Relaxed structures: Cmcm TiSi2(010) on Fm-3m Au(111)

3 cells of TiSi2(010) on 5 of Au(111), with [10-1] along [1-21]; the film is strained by +0.6% and −3.4% in the plane and +0.9% along its normal. The learned potential PET-MAD placed the film on the substrate, for up to three pairs of terminations. DFT then relaxed up to 6 Å on each side of the interface, with the rest of the substrate held and the rest of the film rigid, and the same atoms of each slab alone.

The interface (25 Au, 24 Si and 12 Ti atoms), relaxed in r2SCAN+rVV10:
61
Lattice="0 5.0357 0 -7.2684 -2.5178 0 0 0 38.4" pbc="T T F"
Au -7.267 -0.842 7.542
Au -4.36 -0.842 7.542
Au -5.813 1.676 7.542
Au -2.906 1.676 7.542
Au -1.452 4.194 7.542
Au -5.814 -0.004 9.969
Au -2.907 -0.004 9.969
Au -4.361 2.514 9.969
Au -1.454 2.514 9.969
Au 0 5.032 9.969
Au -5.815 -1.679 12.341
Au -4.361 0.839 12.341
Au -1.454 0.839 12.341
Au -2.907 3.357 12.341
Au 0 3.357 12.341
Au -7.232 -0.882 14.704
Au -4.338 -0.805 14.672
Au -5.783 1.69 14.712
Au -2.889 1.708 14.688
Au -1.445 4.176 14.724
Au -5.807 0.018 17.079
Au -2.943 0.106 17.075
Au -1.404 2.368 17.097
Au -4.346 2.683 17.117
Au -0.033 4.86 17.144
Ti -6.935 -1.19 19.342
Ti -4.531 1.178 19.334
Ti -2.102 3.795 19.3
Si -4.511 -1.319 19.728
Si -6.957 1.313 19.716
Si -2.1 1.273 19.695
Si -3.302 -0.015 21.369
Si -5.734 2.512 21.375
Si -0.898 2.545 21.368
Ti -5.734 -0.002 22.064
Ti -0.886 0.014 22.062
Ti -3.312 2.511 22.061
Si -6.944 -1.254 24.043
Si -4.524 1.256 24.042
Si -2.099 3.78 24.038
Si -4.522 -1.26 24.055
Si -6.945 1.263 24.055
Si -2.1 1.262 24.054
Ti -3.311 0.002 26.052
Ti -5.734 2.52 26.052
Ti -0.888 2.52 26.052
Si -5.733 0.002 26.68
Si -0.888 0.002 26.68
Si -3.311 2.52 26.68
Si -6.947 -1.261 28.308
Si -4.524 1.257 28.308
Si -2.101 3.775 28.308
Ti -4.522 -1.262 28.822
Ti -6.945 1.256 28.822
Ti -2.099 1.256 28.822
Si -5.735 -0.003 30.865
Si -3.309 -0.006 30.856
Si -0.89 -0.002 30.865
Si -5.732 2.512 30.856
Si -3.313 2.515 30.865
Si -0.886 2.512 30.856

The strained slab of Cmcm TiSi2(010) alone (24 Si and 12 Ti atoms), relaxed in r2SCAN+rVV10:
36
Lattice="0 5.0357 0 -7.2684 -2.5178 0 0 0 25.6" pbc="T T F"
Si -4.521 -1.25 6.38
Ti -4.523 1.268 6.917
Ti -6.907 -1.205 7.001
Ti -2.136 3.738 7
Si -2.105 1.238 7.419
Si -6.939 1.295 7.423
Si -3.424 -0.153 8.839
Si -5.621 2.686 8.841
Si -0.888 2.525 9.017
Ti -0.888 0.007 9.666
Ti -5.754 0.104 9.721
Ti -3.29 2.429 9.72
Si -4.522 -1.252 11.675
Si -6.943 -1.243 11.665
Si -2.099 1.25 11.688
Si -6.945 1.283 11.688
Si -4.522 1.266 11.682
Si -2.102 3.776 11.664
Ti -3.311 0.008 13.692
Ti -5.734 2.525 13.692
Ti -0.888 2.525 13.692
Si -5.733 0.008 14.32
Si -0.888 0.008 14.32
Si -3.31 2.525 14.32
Si -6.947 -1.255 15.948
Si -4.524 1.263 15.948
Si -2.101 3.781 15.948
Ti -4.522 -1.256 16.463
Ti -6.945 1.262 16.463
Ti -2.099 1.262 16.463
Si -5.735 0.003 18.506
Si -3.309 0 18.496
Si -0.89 0.003 18.506
Si -5.731 2.518 18.496
Si -3.313 2.521 18.506
Si -0.886 2.518 18.496

The interface (25 Au, 24 Si and 12 Ti atoms), relaxed in r2SCAN+rVV10:
61
Lattice="0 5.0357 0 -7.2684 -2.5178 0 0 0 38.4" pbc="T T F"
Au -7.267 -0.842 7.409
Au -4.36 -0.842 7.409
Au -5.813 1.676 7.409
Au -2.906 1.676 7.409
Au -1.452 4.194 7.409
Au -5.814 -0.004 9.837
Au -2.907 -0.004 9.837
Au -4.361 2.514 9.837
Au -1.454 2.514 9.837
Au 0 5.032 9.837
Au -5.815 -1.679 12.208
Au -4.361 0.839 12.208
Au -1.454 0.839 12.208
Au -2.907 3.357 12.208
Au 0 3.357 12.208
Au 0 1.668 14.536
Au -4.33 -0.864 14.567
Au -2.935 1.648 14.559
Au -5.815 1.724 14.559
Au -1.439 4.212 14.578
Au -5.809 0.085 16.801
Au -1.507 2.481 16.837
Au -2.869 -0.027 17.003
Au -0.012 0.03 17.092
Au -4.413 2.579 17.056
Si -5.986 -1.196 18.904
Si -1.164 3.752 18.936
Si -3.574 1.268 19.022
Ti -5.997 1.312 19.646
Ti -1.155 1.246 19.651
Ti -3.573 3.79 19.683
Si -7.208 0.019 21.617
Si -4.787 0.019 21.62
Si -2.362 0.022 21.634
Si -7.208 2.537 21.616
Si -4.787 2.535 21.631
Si -2.361 2.538 21.623
Ti -5.999 -1.238 23.651
Ti -3.574 1.279 23.653
Ti -1.148 3.796 23.652
Si -3.574 -1.238 24.238
Si -5.997 1.279 24.238
Si -1.151 1.279 24.238
Si -7.207 0.018 25.833
Si -2.361 0.018 25.833
Si -4.784 2.536 25.833
Ti -4.783 0.017 26.415
Ti -7.206 2.535 26.415
Ti -2.36 2.535 26.415
Si -5.991 -1.24 28.419
Si -5.992 1.278 28.431
Si -3.568 1.277 28.419
Si -1.147 1.278 28.431
Si -3.569 3.796 28.431
Si -1.145 3.795 28.419
Ti -7.206 0.015 30.392
Ti -2.361 0.015 30.392
Ti -4.784 2.533 30.392
Si -4.783 0.015 31.023
Si -7.206 2.532 31.023
Si -2.361 2.532 31.023

The strained slab of Cmcm TiSi2(010) alone (24 Si and 12 Ti atoms), relaxed in r2SCAN+rVV10:
36
Lattice="0 5.0357 0 -7.2684 -2.5178 0 0 0 25.6" pbc="T T F"
Si -5.991 -1.231 6.888
Si -3.569 1.287 6.888
Si -1.146 3.804 6.887
Ti -3.568 -1.231 7.433
Ti -5.992 1.287 7.434
Ti -1.146 1.287 7.433
Si -7.203 -2.49 9.401
Si -7.204 0.028 9.395
Si -4.78 0.028 9.401
Si -2.357 0.028 9.395
Si -4.78 2.546 9.395
Si -2.357 2.546 9.401
Ti -5.992 -1.231 11.411
Ti -3.569 1.287 11.411
Ti -1.146 3.805 11.411
Si -3.569 -1.23 12.008
Si -5.992 1.288 12.008
Si -1.146 1.288 12.008
Si -7.202 0.026 13.604
Si -2.356 0.026 13.604
Si -4.779 2.544 13.604
Ti -7.201 -2.493 14.185
Ti -4.778 0.025 14.185
Ti -2.356 2.543 14.185
Si -5.986 -1.232 16.189
Si -3.564 -1.232 16.201
Si -5.987 1.286 16.201
Si -3.563 1.286 16.189
Si -1.142 1.286 16.201
Si -1.141 3.803 16.189
Ti -7.202 0.023 18.162
Ti -2.356 0.023 18.162
Ti -4.779 2.541 18.162
Si -7.201 -2.495 18.794
Si -4.779 0.023 18.794
Si -2.356 2.541 18.794

The interface (25 Au, 24 Si and 12 Ti atoms), relaxed in r2SCAN+rVV10:
61
Lattice="0 5.0357 0 -7.2684 -2.5178 0 0 0 38.4" pbc="T T F"
Au -7.267 -0.842 7.543
Au -4.36 -0.842 7.543
Au -5.813 1.676 7.543
Au -2.906 1.676 7.543
Au -1.452 4.194 7.543
Au -5.814 -0.004 9.971
Au -2.907 -0.004 9.971
Au -4.361 2.514 9.971
Au -1.454 2.514 9.971
Au 0 5.032 9.971
Au -5.815 -1.679 12.342
Au -4.361 0.839 12.342
Au -1.454 0.839 12.342
Au -2.907 3.357 12.342
Au 0 3.357 12.342
Au -7.239 -0.858 14.704
Au -4.347 -0.85 14.717
Au -2.889 1.648 14.671
Au -5.805 1.654 14.69
Au -1.441 4.183 14.708
Au -4.356 2.423 17.003
Au -1.451 2.419 17.021
Au -5.814 -0.067 17.128
Au -2.904 -0.115 17.135
Au -7.267 2.452 17.086
Si -4.213 -0.081 19.368
Si -1.77 -0.087 19.412
Si -6.632 -0.055 19.49
Si -4.21 2.436 19.481
Si -1.773 2.432 19.475
Si -6.628 2.456 19.489
Ti -5.413 1.189 21.47
Ti -0.571 1.186 21.469
Ti -2.99 3.686 21.452
Si -5.415 -1.335 22.068
Si -2.991 1.175 22.061
Si -0.569 3.702 22.066
Si -4.2 -0.08 23.664
Si -6.627 2.441 23.667
Si -1.779 2.437 23.66
Ti -6.625 -0.08 24.279
Ti -1.78 -0.08 24.279
Ti -4.202 2.438 24.279
Si -5.414 -1.338 26.268
Si -5.414 1.18 26.271
Si -2.991 1.179 26.268
Si -0.568 1.18 26.271
Si -2.991 3.698 26.271
Si -0.569 3.697 26.268
Ti -4.204 -0.081 28.226
Ti -6.626 2.437 28.226
Ti -1.781 2.437 28.226
Si -6.626 -0.079 28.948
Si -1.78 -0.079 28.948
Si -4.203 2.438 28.948
Si -5.412 1.181 30.698
Si -0.567 1.181 30.698
Si -2.99 3.699 30.698
Ti -5.412 -1.338 30.877
Ti -2.989 1.18 30.877
Ti -0.566 3.698 30.877

The strained slab of Cmcm TiSi2(010) alone (24 Si and 12 Ti atoms), relaxed in r2SCAN+rVV10:
36
Lattice="0 5.0357 0 -7.2684 -2.5178 0 0 0 25.6" pbc="T T F"
Si -4.196 -0.1 7.031
Si -6.619 2.418 7.03
Si -1.774 2.418 7.031
Si -6.619 -0.1 7.052
Si -1.773 -0.1 7.053
Si -4.196 2.418 7.053
Ti -5.408 1.159 9.154
Ti -0.562 1.159 9.154
Ti -2.985 3.677 9.154
Si -5.408 -1.359 9.606
Si -2.985 1.159 9.606
Si -0.562 3.677 9.606
Si -4.196 -0.1 11.252
Si -6.619 2.418 11.251
Si -1.774 2.418 11.252
Ti -6.619 -0.1 11.906
Ti -1.774 -0.1 11.906
Ti -4.196 2.418 11.906
Si -5.408 -1.359 13.895
Si -5.408 1.16 13.898
Si -2.985 1.159 13.895
Si -0.562 1.16 13.898
Si -2.985 3.678 13.898
Si -0.562 3.677 13.895
Ti -4.197 -0.101 15.854
Ti -6.62 2.417 15.854
Ti -1.775 2.417 15.854
Si -6.619 -0.1 16.576
Si -1.774 -0.1 16.576
Si -4.197 2.418 16.576
Si -5.406 1.161 18.326
Si -0.561 1.161 18.326
Si -2.984 3.679 18.326
Ti -5.406 -1.358 18.504
Ti -2.983 1.16 18.504
Ti -0.56 3.678 18.504
